Relaxed point defects in BaSr2Sc2O5Cu2Se2 (I4/mmm)

Each is one defect in a periodic cell, named by the atoms that it adds and removes. Nearby atoms may have rearranged, and its site needn't be the most stable one. Unless it was free, the lattice is the bulk crystal's, which may come from another functional.

Se in place of one Sr atom (Ba9Cu18O45Sc18Se19Sr17, charge -2), loosely relaxed in r2SCAN:
126
Lattice="12.3779 0 0 0 12.3779 0 6.1889 6.1889 13.3715" pbc="T T T"
O -0.001 0.008 -0.001
O 8.282 0.016 0.001
Ba 6.218 2.105 0.009
O 4.006 4.019 0.043
O 8.392 4.093 0.025
Ba 2.091 6.229 0.015
O 0.008 8.302 0.002
O 8.325 8.335 0.012
O 4.085 8.399 0.024
Sc 4.12 4.133 2.014
Sc 8.274 4.149 2.003
Sc 12.41 4.154 2.011
Sc 4.135 8.279 2.003
Sc 8.271 8.279 2.008
Sc 12.391 8.28 2.015
Sc 4.136 12.417 2.004
Sc 8.268 12.403 2.019
Sc 12.379 12.391 2.009
O 8.273 2.088 2.291
O 12.391 2.082 2.27
O 2.07 4.139 2.348
O 6.198 4.138 2.252
O 10.346 4.149 2.29
O 4.127 6.208 2.256
O 8.281 6.213 2.271
O 12.395 6.217 2.265
O 2.074 8.282 2.293
O 6.201 8.283 2.264
O 10.333 8.281 2.327
O 8.271 10.342 2.319
O 12.385 10.338 2.302
O 4.132 10.354 2.295
O 2.068 12.398 2.282
O 6.196 12.407 2.286
O 10.325 12.398 2.316
O 4.126 2.078 2.352
Sr 6.201 6.206 3.724
Sr 10.352 6.194 3.746
Sr 2.082 10.337 3.75
Sr 6.179 10.334 3.724
Sr 2.05 2.078 3.81
Sr 6.189 2.104 3.774
Sr 10.346 2.116 3.755
Sr 2.069 6.198 3.788
Sr 10.328 10.329 3.856
Se 12.406 4.128 5.224
Se 8.28 4.153 5.186
Se 4.139 8.247 5.194
Se 8.2 8.228 5.246
Se 12.455 8.233 5.235
Se 4.125 12.38 5.231
Se 8.172 12.46 5.168
Se 4.155 4.133 5.282
Se 12.373 12.383 5.254
Cu 10.209 12.859 6.421
Cu 10.415 7.817 6.549
Cu 7.752 10.435 6.498
Cu 12.886 10.36 6.522
Cu 6.281 4.206 6.649
Cu 10.389 4.2 6.637
Cu 14.419 4.043 6.699
Cu 8.31 6.135 6.658
Cu 12.383 6.099 6.672
Cu 4.144 6.207 6.696
Cu 14.517 8.218 6.705
Cu 6.109 8.32 6.679
Cu 4.173 10.29 6.664
Cu 6.131 12.462 6.706
Cu 3.963 14.401 6.715
Cu 8.17 14.508 6.672
Cu 14.559 12.327 6.766
Se 9.95 10.02 7.322
Cu 12.336 13.151 7.717
Se 6.215 6.232 8.116
Se 14.449 6.168 8.122
Se 6.137 14.486 8.107
Se 10.253 14.595 8.114
Se 10.323 6.135 8.211
Se 14.617 10.246 8.183
Se 6.12 10.37 8.209
Se 14.36 14.403 8.197
Se 11.323 11.238 8.889
Sr 8.278 8.291 9.548
Sr 12.402 8.323 9.602
Sr 16.529 8.257 9.614
Sr 8.338 12.411 9.601
Sr 16.487 12.405 9.642
Sr 8.258 16.524 9.599
Sr 12.382 16.484 9.605
Sr 16.503 16.518 9.591
O 10.319 8.291 10.983
O 8.284 10.329 10.979
O 8.261 6.228 11.094
O 12.394 6.218 11.085
O 16.524 6.207 11.082
O 6.221 8.271 11.096
O 14.477 8.262 11.062
O 16.55 10.312 11.102
O 6.218 12.407 11.086
O 8.254 14.488 11.063
O 16.529 14.489 11.076
O 6.202 16.533 11.07
O 14.47 16.533 11.063
O 10.302 16.554 11.087
Sc 10.331 6.234 11.34
Sc 6.229 10.344 11.346
O 14.579 12.395 11.311
Sc 14.426 14.433 11.345
O 12.386 14.588 11.305
Sc 6.205 6.211 11.356
Sc 14.453 6.209 11.351
Sc 10.362 10.371 11.399
Sc 14.443 10.358 11.379
Sc 10.348 14.449 11.375
Sc 6.205 14.466 11.356
O 12.418 10.203 11.511
O 10.188 12.426 11.507
Ba 12.402 12.407 13.213
Ba 16.519 8.293 13.346
Ba 16.506 12.393 13.347
Ba 8.28 16.529 13.337
Ba 12.388 16.512 13.335
O 10.322 6.256 13.364
Ba 8.256 8.268 13.363
O 6.254 10.333 13.365
Ba 16.506 16.518 13.351

Se in place of one Sr atom (Ba9Cu18O45Sc18Se19Sr17, charge -4), loosely relaxed in r2SCAN:
126
Lattice="12.3779 0 0 0 12.3779 0 6.1889 6.1889 13.3715" pbc="T T T"
O 4.028 3.843 0.043
O 8.412 4.043 0.011
O 8.408 8.33 0.012
O 4.033 8.525 0.047
Ba 2.016 6.184 0.066
Sc 4.107 4.089 1.983
Sc 8.271 4.102 2.002
Sc 12.381 4.105 2.012
Sc 4.108 8.279 1.989
Sc 8.27 8.267 2.004
Sc 12.381 8.265 2.012
Sc 4.121 12.376 2.011
Sc 8.256 12.375 2.008
Sc 12.365 12.374 2.009
O 6.185 4.102 2.208
O 4.103 6.184 2.22
O 8.272 6.185 2.192
O 6.186 8.269 2.205
O 2.054 12.373 2.246
O 6.182 12.373 2.217
O 8.262 2.051 2.299
O 12.369 2.054 2.281
O 2.049 4.112 2.322
O 10.33 4.099 2.32
O 12.368 6.186 2.263
O 2.05 8.259 2.318
O 10.33 8.272 2.316
O 8.262 10.321 2.297
O 12.37 10.317 2.28
O 10.31 12.374 2.27
O 4.11 2.037 2.364
O 4.111 10.335 2.36
Sr 6.164 6.189 3.674
Sr 10.312 6.189 3.708
Sr 2.059 2.031 3.799
Sr 6.172 2.03 3.753
Sr 2.065 6.188 3.766
Sr 2.06 10.34 3.801
Sr 6.173 10.34 3.756
Sr 10.305 2.035 3.86
Sr 10.304 10.335 3.86
Se 8.156 4.198 5.092
Se 8.155 8.178 5.098
Se 8.171 12.374 5.139
Se 12.403 12.376 5.15
Se 4.122 4.14 5.22
Se 12.393 4.153 5.17
Se 4.123 8.237 5.221
Se 12.399 8.226 5.175
Se 4.112 12.377 5.233
Cu 10.266 4.446 6.508
Cu 10.266 7.937 6.497
Cu 7.995 14.425 6.531
Cu 6.19 4.106 6.642
Cu 14.385 4.11 6.64
Cu 8.288 6.18 6.626
Cu 12.337 6.191 6.642
Cu 6.191 8.28 6.646
Cu 8.005 10.34 6.554
Cu 6.171 12.374 6.626
Cu 4.109 14.409 6.647
Cu 4.168 6.189 6.663
Cu 14.393 8.268 6.656
Cu 12.479 10.342 6.693
Cu 4.11 10.351 6.652
Cu 12.477 14.422 6.689
Cu 11.049 12.388 7.208
Se 10.136 10.024 7.681
Se 10.127 14.734 7.673
Se 6.23 6.191 8.095
Se 14.443 6.184 8.078
Se 6.143 10.312 8.127
Se 14.507 10.278 8.137
Se 6.144 14.444 8.121
Se 14.508 14.485 8.132
Se 10.348 6.193 8.19
Cu 13.337 12.387 8.183
Sr 8.331 12.375 9.449
Sr 8.31 8.29 9.545
Sr 12.358 8.338 9.601
Sr 16.524 8.255 9.573
Se 11.443 12.379 9.585
Sr 16.487 12.376 9.587
Sr 12.357 16.414 9.607
Sr 8.31 16.463 9.553
Sr 16.524 16.499 9.574
O 12.398 6.19 11.05
O 16.541 6.188 11.042
O 14.503 8.231 11.036
O 10.302 8.253 11.026
O 16.554 10.283 11.047
O 8.3 10.363 10.974
O 6.19 12.377 11.044
O 8.301 14.387 10.976
O 16.554 14.469 11.047
O 10.302 16.498 11.029
O 14.505 16.522 11.035
O 8.268 6.189 11.072
O 6.243 8.252 11.067
O 6.241 16.499 11.063
Sc 6.217 6.186 11.329
Sc 10.334 6.187 11.324
Sc 14.455 6.187 11.328
Sc 6.234 10.326 11.32
O 14.622 12.377 11.335
Sc 6.235 14.428 11.32
Sc 14.441 10.326 11.362
Sc 10.391 10.418 11.403
Sc 10.392 14.332 11.405
Sc 14.441 14.429 11.361
O 12.43 10.085 11.486
O 12.431 14.667 11.486
O 10.206 12.375 12.023
Ba 8.271 8.239 13.322
Ba 16.516 8.249 13.345
Ba 12.474 12.374 13.295
Ba 16.5 12.374 13.333
Ba 8.271 16.509 13.315
Ba 16.518 16.503 13.342
O 6.178 6.186 13.351
O 10.303 6.187 13.354
O 14.489 6.186 13.351
Ba 12.378 8.251 13.368
O 6.211 10.296 13.352
O 6.21 14.454 13.352
Ba 12.379 16.5 13.361

Se in place of one Sr atom (Ba9Cu18O45Sc18Se19Sr17, charge -3, atomic moments summing to 0.8 μB), loosely relaxed in r2SCAN:
126
Lattice="12.3779 0 0 0 12.3779 0 6.1889 6.1889 13.3715" pbc="T T T"
O 4.028 3.852 0.041
O 8.39 4.055 0.007
O 8.385 8.32 0.008
O 4.034 8.517 0.043
Ba 2.041 6.186 0.06
Sc 4.112 4.091 1.988
Sc 8.269 4.105 1.998
Sc 12.384 4.109 2.011
Sc 4.114 8.28 1.992
Sc 8.267 8.266 2
Sc 12.385 8.264 2.01
Sc 4.126 12.377 2.012
Sc 8.257 12.376 2.006
Sc 12.366 12.376 2.007
O 6.188 4.103 2.217
O 4.106 6.186 2.215
O 8.273 6.186 2.206
O 6.188 8.27 2.217
O 6.186 12.374 2.212
O 8.265 2.053 2.294
O 12.373 2.055 2.283
O 2.054 4.112 2.319
O 10.33 4.104 2.311
O 12.374 6.187 2.258
O 2.055 8.263 2.316
O 10.33 8.271 2.307
O 8.265 10.32 2.293
O 12.373 10.318 2.283
O 2.055 12.374 2.25
O 10.313 12.374 2.272
O 4.112 2.039 2.358
O 4.112 10.335 2.356
Sr 6.169 6.188 3.68
Sr 10.318 6.189 3.703
Sr 2.063 2.031 3.8
Sr 6.175 2.029 3.754
Sr 10.31 2.04 3.835
Sr 2.067 6.19 3.764
Sr 2.063 10.343 3.803
Sr 6.176 10.343 3.756
Sr 10.309 10.333 3.838
Se 8.172 4.183 5.109
Se 8.177 8.189 5.117
Se 8.186 12.378 5.141
Se 4.129 4.141 5.223
Se 12.403 4.151 5.173
Se 4.127 8.241 5.224
Se 12.404 8.228 5.18
Se 4.124 12.377 5.238
Se 12.392 12.375 5.179
Cu 10.271 4.422 6.492
Cu 10.27 7.943 6.497
Cu 6.194 4.109 6.642
Cu 14.407 4.114 6.646
Cu 8.281 6.177 6.625
Cu 12.342 6.189 6.644
Cu 6.194 8.273 6.644
Cu 8.058 10.357 6.551
Cu 6.182 12.372 6.634
Cu 4.112 14.411 6.648
Cu 8.048 14.404 6.555
Cu 4.156 6.191 6.67
Cu 14.407 8.252 6.664
Cu 12.488 10.34 6.681
Cu 4.117 10.35 6.656
Cu 12.481 14.418 6.681
Cu 10.939 12.388 7.204
Se 10.176 10.053 7.694
Se 10.169 14.704 7.7
Se 6.224 6.191 8.095
Se 14.434 6.181 8.087
Se 6.165 10.309 8.118
Se 14.5 10.281 8.134
Se 6.157 14.446 8.116
Se 14.499 14.478 8.133
Se 10.336 6.186 8.17
Cu 13.316 12.384 8.167
Sr 8.285 12.374 9.497
Se 11.396 12.372 9.539
Sr 8.296 8.283 9.555
Sr 12.371 8.324 9.606
Sr 16.518 8.255 9.574
Sr 16.488 12.376 9.587
Sr 12.369 16.427 9.611
Sr 8.295 16.47 9.563
Sr 16.518 16.5 9.577
O 16.536 6.19 11.047
O 14.494 8.234 11.043
O 10.302 8.251 11.017
O 16.549 10.286 11.049
O 8.294 10.356 10.979
O 6.194 12.377 11.047
O 8.294 14.393 10.98
O 16.548 14.467 11.05
O 10.302 16.5 11.021
O 14.494 16.52 11.044
O 8.266 6.19 11.067
O 12.392 6.19 11.054
O 6.236 8.252 11.068
O 6.234 16.5 11.066
Sc 6.214 6.187 11.334
Sc 10.328 6.187 11.333
Sc 14.453 6.188 11.332
Sc 6.227 10.322 11.33
O 14.602 12.378 11.309
Sc 6.226 14.432 11.329
O 12.417 10.115 11.447
Sc 14.438 10.331 11.356
Sc 10.377 10.389 11.413
Sc 10.376 14.361 11.414
Sc 14.437 14.425 11.356
O 12.416 14.636 11.443
O 10.232 12.375 11.959
Ba 8.263 8.233 13.34
Ba 16.511 8.254 13.345
Ba 12.461 12.375 13.306
Ba 16.498 12.375 13.328
Ba 8.264 16.517 13.334
Ba 16.51 16.499 13.341
O 10.305 6.188 13.357
O 14.485 6.187 13.352
O 18.555 6.187 13.354
Ba 12.385 8.258 13.365
O 6.214 10.299 13.355
O 6.214 14.454 13.355
Ba 12.385 16.495 13.358

Se in place of one Cu atom (Ba9Cu17O45Sc18Se19Sr18, charge +1), relaxed in r2SCAN:
126
Lattice="12.3779 0 0 0 12.3779 0 6.1889 6.1889 13.3715" pbc="T T T"
O 0.014 0.028 0.013
Ba 6.201 2.064 0.004
O 0.013 4.097 0.011
Ba 2.066 6.189 0.006
O 0.032 8.251 0.004
Ba 2.067 10.313 -0.001
Sc 4.135 4.128 2.01
Sc 8.243 4.146 1.987
Sc 12.39 4.126 2.011
Sc 4.151 8.249 1.993
Sc 8.25 8.25 1.992
Sc 12.394 8.252 2.005
Sc 4.135 12.377 2.01
Sc 8.244 12.362 1.99
Sc 12.391 12.382 2.013
O 8.227 2.066 2.221
O 4.133 2.064 2.281
O 2.071 4.125 2.321
O 6.194 4.135 2.283
O 10.318 4.138 2.277
O 4.144 6.191 2.269
O 8.256 6.195 2.286
O 12.398 6.188 2.29
O 2.085 8.252 2.273
O 6.198 8.25 2.287
O 10.323 8.253 2.259
O 4.141 10.311 2.268
O 8.257 10.309 2.283
O 12.398 10.317 2.29
O 2.071 12.378 2.322
O 6.193 12.37 2.28
O 10.318 12.369 2.276
O 12.388 2.065 2.375
Sr 10.244 2.065 3.653
Sr 10.313 6.204 3.748
Sr 10.313 10.304 3.747
Sr 2.093 2.064 3.794
Sr 6.195 2.064 3.753
Sr 2.123 6.218 3.756
Sr 6.2 6.198 3.776
Sr 2.122 10.285 3.757
Sr 6.201 10.305 3.774
Se 4.188 4.126 5.222
Se 12.396 8.261 5.199
Se 4.192 12.374 5.208
Se 8.29 12.389 5.244
Se 8.288 4.114 5.258
Se 12.506 4.375 5.337
Se 4.14 8.258 5.261
Se 8.273 8.259 5.25
Se 12.51 12.138 5.337
Se 11.708 14.44 6.266
Cu 6.207 4.141 6.695
Cu 14.642 4.109 6.745
Cu 10.361 4.223 6.673
Cu 4.133 6.188 6.671
Cu 8.2 6.195 6.657
Cu 6.21 8.225 6.699
Cu 10.344 8.224 6.682
Cu 14.45 8.234 6.718
Cu 4.141 10.345 6.681
Cu 8.195 10.336 6.655
Cu 10.351 12.297 6.697
Cu 6.2 12.371 6.697
Cu 14.651 12.385 6.737
Cu 4.139 14.417 6.687
Cu 7.962 14.417 6.654
Cu 12.413 6.418 6.773
Cu 12.405 10.106 6.779
Se 6.182 6.185 8.141
Se 10.306 6.195 8.134
Se 6.185 10.309 8.134
Se 10.298 10.299 8.121
Se 14.466 6.199 8.161
Se 14.467 10.3 8.157
Se 6.13 14.444 8.189
Se 10.025 14.434 8.18
Se 14.527 14.436 8.162
Sr 8.241 8.253 9.595
Sr 12.382 8.253 9.627
Sr 16.502 8.253 9.592
Sr 8.202 12.339 9.623
Sr 12.395 12.386 9.571
Sr 16.507 12.383 9.608
Sr 8.202 16.54 9.623
Sr 12.395 16.493 9.57
Sr 16.507 16.495 9.609
O 12.372 14.441 11.035
O 10.308 16.501 11.049
O 8.249 6.2 11.093
O 12.374 6.178 11.075
O 16.504 6.195 11.105
O 6.184 8.252 11.081
O 10.315 8.252 11.083
O 14.432 8.252 11.114
O 8.249 10.304 11.093
O 12.374 10.327 11.074
O 16.504 10.311 11.101
O 6.188 12.37 11.12
O 10.308 12.379 11.053
O 14.435 12.379 11.074
O 8.253 14.44 11.068
O 16.514 14.44 11.15
O 6.187 16.511 11.118
O 14.436 16.502 11.073
Sc 14.445 14.441 11.337
Sc 6.184 6.199 11.373
Sc 10.316 6.184 11.356
Sc 14.438 6.182 11.352
Sc 6.184 10.305 11.372
Sc 10.316 10.32 11.357
Sc 14.439 10.322 11.35
Sc 6.193 14.441 11.368
Sc 10.314 14.441 11.352
Ba 16.481 8.254 13.326
Ba 12.383 16.504 13.348
Ba 8.271 8.254 13.37
O 10.315 10.322 13.368
O 14.434 10.342 13.36
Ba 12.383 12.377 13.35
Ba 16.508 12.386 13.359
O 10.328 14.439 13.357
O 14.416 14.439 13.357
Ba 16.506 16.494 13.356
O 14.434 18.543 13.363
O 10.313 18.562 13.368

Se in place of one Sc atom (Ba9Cu18O45Sc17Se19Sr18, charge +1), loosely relaxed in r2SCAN:
126
Lattice="12.3779 0 0 0 12.3779 0 6.1889 6.1889 13.3715" pbc="T T T"
Ba 2.084 2.085 0.011
Ba 10.29 2.086 0.011
O 4.117 4.117 0.003
O 8.258 4.118 0.001
O 12.376 4.173 -0.001
O 4.117 8.258 0
Ba 2.09 10.286 0.009
Ba 10.283 10.283 0.007
O 4.171 12.376 -0.001
O 12.375 12.372 0.209
Sc 4.125 4.125 2.02
Sc 8.253 4.126 2.017
Sc 12.378 4.152 2
Sc 12.377 8.224 1.996
Sc 4.125 8.253 2.015
Sc 8.252 8.253 2.011
Sc 4.152 12.377 2
Sc 8.224 12.376 1.997
Se 12.372 12.366 2.033
O 12.377 2.026 2.115
O 12.377 10.366 2.113
O 2.021 12.373 2.113
O 10.362 12.373 2.114
O 4.105 2.052 2.303
O 8.276 2.051 2.302
O 2.052 4.107 2.302
O 6.19 4.116 2.284
O 10.325 4.107 2.299
O 4.118 6.19 2.285
O 8.259 6.19 2.287
O 12.38 6.192 2.281
O 2.05 8.274 2.305
O 6.189 8.257 2.288
O 10.326 8.274 2.304
O 4.109 10.326 2.303
O 8.272 10.326 2.303
O 6.19 12.379 2.281
Sr 2.054 2.059 3.783
Sr 6.189 2.073 3.794
Sr 10.324 2.062 3.784
Sr 2.072 6.186 3.794
Sr 6.187 6.185 3.787
Sr 10.307 6.186 3.79
Sr 2.065 10.322 3.785
Sr 6.188 10.307 3.791
Sr 10.315 10.319 3.787
Se 12.38 4.111 5.218
Se 12.377 8.268 5.219
Se 4.11 12.38 5.216
Se 8.267 12.376 5.22
Se 4.126 4.125 5.251
Se 8.252 4.123 5.254
Se 4.124 8.249 5.253
Se 8.256 8.257 5.253
Se 12.382 12.381 5.266
Cu 10.346 4.148 6.68
Cu 14.418 4.146 6.68
Cu 6.189 4.155 6.691
Cu 4.155 6.188 6.69
Cu 8.22 6.192 6.688
Cu 12.376 6.19 6.685
Cu 6.192 8.221 6.688
Cu 10.345 8.226 6.684
Cu 14.414 8.224 6.685
Cu 4.147 10.345 6.679
Cu 8.225 10.344 6.686
Cu 12.382 10.331 6.705
Cu 6.189 12.375 6.685
Cu 10.332 12.382 6.705
Cu 14.431 12.375 6.709
Cu 4.143 14.417 6.678
Cu 8.224 14.413 6.686
Cu 12.375 14.431 6.709
Se 10.309 6.188 8.128
Se 14.445 6.184 8.13
Se 6.184 10.308 8.129
Se 10.307 10.307 8.115
Se 14.449 10.306 8.119
Se 6.182 14.444 8.128
Se 10.306 14.449 8.12
Se 14.446 14.448 8.116
Se 6.189 6.188 8.182
Sr 8.247 8.247 9.604
Sr 16.502 8.248 9.603
Sr 12.376 8.253 9.577
Sr 8.25 12.378 9.578
Sr 12.376 12.375 9.582
Sr 16.498 12.376 9.573
Sr 8.246 16.503 9.6
Sr 12.374 16.499 9.574
Sr 16.504 16.503 9.6
O 12.374 6.187 11.068
O 10.311 8.248 11.08
O 14.438 8.247 11.08
O 8.247 10.313 11.081
O 12.375 10.312 11.092
O 16.504 10.314 11.08
O 6.183 12.375 11.068
O 10.31 12.375 11.09
O 14.44 12.375 11.09
O 8.247 14.442 11.079
O 12.374 14.441 11.088
O 16.503 14.439 11.076
O 10.31 16.505 11.079
O 14.438 16.504 11.077
O 8.23 6.186 11.157
O 16.518 6.187 11.155
O 6.184 8.232 11.158
O 6.185 16.52 11.156
Sc 14.438 14.439 11.348
Sc 6.184 6.187 11.417
Sc 10.318 6.188 11.363
Sc 14.43 6.188 11.361
Sc 6.187 10.32 11.363
Sc 10.312 10.312 11.354
Sc 14.439 10.312 11.352
Sc 6.186 14.432 11.36
Sc 10.311 14.439 11.351
Ba 8.262 12.379 13.35
O 14.394 6.187 13.369
Ba 12.376 8.261 13.35
Ba 12.376 12.379 13.369
Ba 16.49 12.38 13.353
O 6.188 14.396 13.368
O 14.445 14.446 13.369
Ba 12.376 16.489 13.351

Se in place of one Sc atom (Ba9Cu18O45Sc17Se19Sr18, charge -1), loosely relaxed in r2SCAN:
126
Lattice="12.3779 0 0 0 12.3779 0 6.1889 6.1889 13.3715" pbc="T T T"
Ba 1.939 1.939 0.016
Ba 10.437 1.939 0.012
O 0.001 4.101 0
O 4.13 4.128 0.012
O 8.249 4.127 0.012
Ba 6.189 6.188 0.003
O 4.127 8.249 0.012
O 8.248 8.246 0.012
O 0 8.276 -0.001
Ba 1.938 10.438 0.01
Ba 10.436 10.435 0.009
O 4.1 12.375 0.001
O 8.275 12.375 -0.001
Sc 4.11 4.107 2.017
Sc 8.268 4.106 2.017
Sc 12.377 4.135 2.014
Sc 12.377 8.237 2.012
Sc 4.109 8.265 2.017
Sc 8.267 8.264 2.017
Sc 4.138 12.374 2.015
Sc 8.24 12.374 2.013
O 4.116 2.05 2.321
O 8.262 2.05 2.321
O 12.378 2.087 2.279
O 2.054 4.114 2.321
O 6.189 4.116 2.295
O 10.324 4.114 2.322
O 4.12 6.187 2.295
O 8.261 6.186 2.295
O 12.378 6.188 2.265
O 2.053 8.257 2.323
O 6.188 8.256 2.294
O 10.324 8.258 2.321
O 4.118 10.32 2.324
O 8.26 10.321 2.322
O 12.379 10.289 2.283
O 2.089 12.369 2.284
O 6.189 12.374 2.265
O 10.291 12.37 2.278
Se 12.379 12.368 2.329
Sr 2.022 2.02 3.814
Sr 10.356 2.019 3.813
Sr 6.189 2.069 3.783
Sr 2.072 6.185 3.782
Sr 6.189 6.187 3.769
Sr 10.306 6.186 3.784
Sr 2.026 10.348 3.817
Sr 6.188 10.303 3.784
Sr 10.352 10.35 3.816
Se 4.111 4.112 5.241
Se 8.267 4.109 5.247
Se 12.38 4.136 5.231
Se 12.376 8.24 5.228
Se 4.109 8.266 5.243
Se 8.264 8.263 5.248
Se 4.139 12.379 5.229
Se 8.242 12.377 5.231
Se 12.394 12.391 5.678
Cu 6.189 4.118 6.648
Cu 4.109 6.192 6.645
Cu 6.183 8.267 6.65
Cu 10.347 4.144 6.688
Cu 14.422 4.146 6.685
Cu 8.254 6.187 6.655
Cu 12.378 6.191 6.694
Cu 10.344 8.228 6.693
Cu 14.413 8.23 6.688
Cu 4.141 10.347 6.685
Cu 8.227 10.342 6.69
Cu 6.19 12.376 6.696
Cu 4.144 14.42 6.685
Cu 8.228 14.412 6.691
Cu 12.394 10.173 6.788
Cu 10.178 12.405 6.788
Cu 14.6 12.4 6.813
Cu 12.39 14.597 6.814
Se 6.181 6.187 8.058
Se 10.323 6.187 8.12
Se 14.427 6.188 8.121
Se 6.186 10.326 8.121
Se 6.186 14.43 8.12
Se 10.284 10.288 8.161
Se 14.479 10.282 8.176
Se 10.28 14.482 8.181
Se 14.483 14.486 8.187
Sr 8.276 8.276 9.564
Sr 12.376 8.251 9.611
Sr 16.478 8.275 9.563
Sr 8.251 12.376 9.611
Sr 12.378 12.378 9.578
Sr 16.506 12.377 9.614
Sr 8.273 16.479 9.564
Sr 12.377 16.506 9.614
Sr 16.481 16.481 9.565
O 8.292 6.189 10.959
O 16.463 6.189 10.952
O 6.189 8.293 10.953
O 6.188 16.464 10.958
Sc 6.189 6.191 11.105
O 12.377 6.19 11.092
O 10.326 8.252 11.095
O 14.426 8.252 11.094
O 8.253 10.327 11.095
O 12.378 10.317 11.096
O 16.504 10.327 11.095
O 6.189 12.376 11.092
O 10.316 12.377 11.097
O 14.437 12.377 11.097
O 8.252 14.428 11.094
O 12.378 14.438 11.098
O 16.504 14.428 11.095
O 10.325 16.504 11.094
O 14.427 16.504 11.095
Sc 10.307 6.189 11.354
Sc 14.448 6.189 11.352
Sc 6.19 10.307 11.353
Sc 10.308 10.308 11.373
Sc 14.449 10.308 11.372
Sc 6.189 14.447 11.352
Sc 10.308 14.449 11.372
Sc 14.449 14.448 11.372
O 6.18 6.194 12.977
Ba 12.379 8.257 13.361
Ba 8.259 12.377 13.36
Ba 16.497 12.375 13.36
Ba 12.376 16.495 13.359

Ba in place of one O atom (Ba10Cu18O44Sc18Se18Sr18, charge +2), loosely relaxed in r2SCAN:
126
Lattice="12.3779 0 0 0 12.3779 0 6.1889 6.1889 13.3715" pbc="T T T"
O 12.378 8.25 0.022
O 12.381 4.37 0.116
O 12.379 12.148 0.109
Ba 12.365 2.069 1.222
Sc 4.125 4.136 1.993
Sc 8.256 4.135 1.989
Sc 4.119 8.253 1.988
Sc 8.26 8.253 1.985
Sc 12.378 8.252 2.037
Sc 4.124 12.372 1.99
Sc 8.255 12.371 1.986
O 4.174 2.065 2.209
O 8.207 2.065 2.206
O 1.999 3.994 2.273
O 10.381 3.994 2.271
O 6.191 4.149 2.263
Sc 12.38 4.474 2.291
O 4.096 6.181 2.287
O 8.287 6.18 2.284
O 2.077 8.252 2.313
O 6.189 8.252 2.274
O 10.302 8.252 2.31
O 4.095 10.328 2.287
O 8.286 10.327 2.284
Sc 12.379 12.035 2.28
O 6.19 12.358 2.261
O 1.999 12.512 2.271
O 10.379 12.509 2.272
O 12.381 6.34 2.631
O 12.381 10.168 2.621
Sr 6.191 2.067 3.749
Sr 6.192 6.192 3.773
Sr 6.191 10.314 3.77
Sr 2.164 2.068 3.948
Sr 10.21 2.067 3.946
Sr 2.151 6.274 3.916
Sr 10.232 6.273 3.911
Sr 2.149 10.233 3.911
Sr 10.234 10.235 3.907
Se 4.144 4.135 5.244
Se 8.235 4.136 5.244
Se 12.382 4.137 5.237
Se 4.146 12.366 5.227
Se 8.233 12.367 5.226
Se 12.379 12.376 5.207
Se 4.16 8.263 5.286
Se 8.224 8.262 5.28
Se 12.377 8.266 5.398
Cu 6.193 4.145 6.678
Cu 10.334 4.177 6.684
Cu 14.43 4.177 6.692
Cu 12.377 6.137 6.707
Cu 4.156 6.184 6.701
Cu 8.219 6.182 6.703
Cu 6.197 8.225 6.709
Cu 10.285 8.227 6.739
Cu 14.469 8.224 6.738
Cu 4.156 10.359 6.712
Cu 8.219 10.357 6.707
Cu 12.379 10.417 6.706
Cu 10.337 12.325 6.68
Cu 14.419 12.319 6.682
Cu 6.188 12.373 6.684
Cu 4.218 14.419 6.669
Cu 8.142 14.413 6.674
Cu 12.367 14.415 6.663
Se 10.273 14.433 8.047
Se 14.47 14.429 8.048
Se 6.188 6.181 8.141
Se 6.19 10.313 8.134
Se 10.28 10.317 8.148
Se 6.182 14.442 8.143
Se 10.28 6.179 8.158
Se 14.477 6.18 8.16
Se 14.472 10.311 8.151
Sr 8.213 8.254 9.545
Sr 12.377 8.254 9.51
Sr 16.548 8.254 9.538
Sr 12.376 12.432 9.502
Sr 12.376 16.444 9.497
Sr 8.217 12.376 9.575
Sr 16.538 12.375 9.571
Sr 8.217 16.501 9.571
Sr 16.538 16.501 9.567
O 12.377 6.133 10.969
O 12.376 10.369 10.969
O 10.3 12.399 11.031
O 14.453 12.398 11.029
O 12.376 14.441 11.042
O 10.299 16.48 11.028
O 14.454 16.479 11.025
O 8.266 6.206 11.134
O 16.49 6.207 11.129
O 14.371 8.25 11.066
O 6.186 8.251 11.053
O 10.374 8.251 11.063
O 8.265 10.295 11.132
O 16.491 10.295 11.132
O 6.187 12.365 11.097
O 8.245 14.441 11.093
O 16.508 14.44 11.091
O 6.187 16.513 11.096
Sc 14.391 6.118 11.247
Sc 10.362 6.12 11.252
Sc 10.362 10.381 11.255
Sc 14.391 10.382 11.25
Sc 10.318 14.44 11.327
Sc 14.435 14.439 11.323
Sc 6.188 14.439 11.371
Sc 6.19 6.199 11.456
Sc 6.19 10.304 11.462
Ba 8.76 8.25 13.046
Ba 15.997 8.249 13.031
O 10.38 10.356 13.322
O 14.377 10.357 13.318
Ba 8.29 12.391 13.307
Ba 16.468 12.391 13.307
O 10.327 14.442 13.349
O 14.429 14.441 13.345
Ba 8.288 16.492 13.306
Ba 16.468 16.491 13.306
O 10.38 18.525 13.32
O 14.378 18.523 13.316
Ba 12.377 8.252 13.36
Ba 12.378 12.394 13.361
Ba 12.377 16.49 13.358
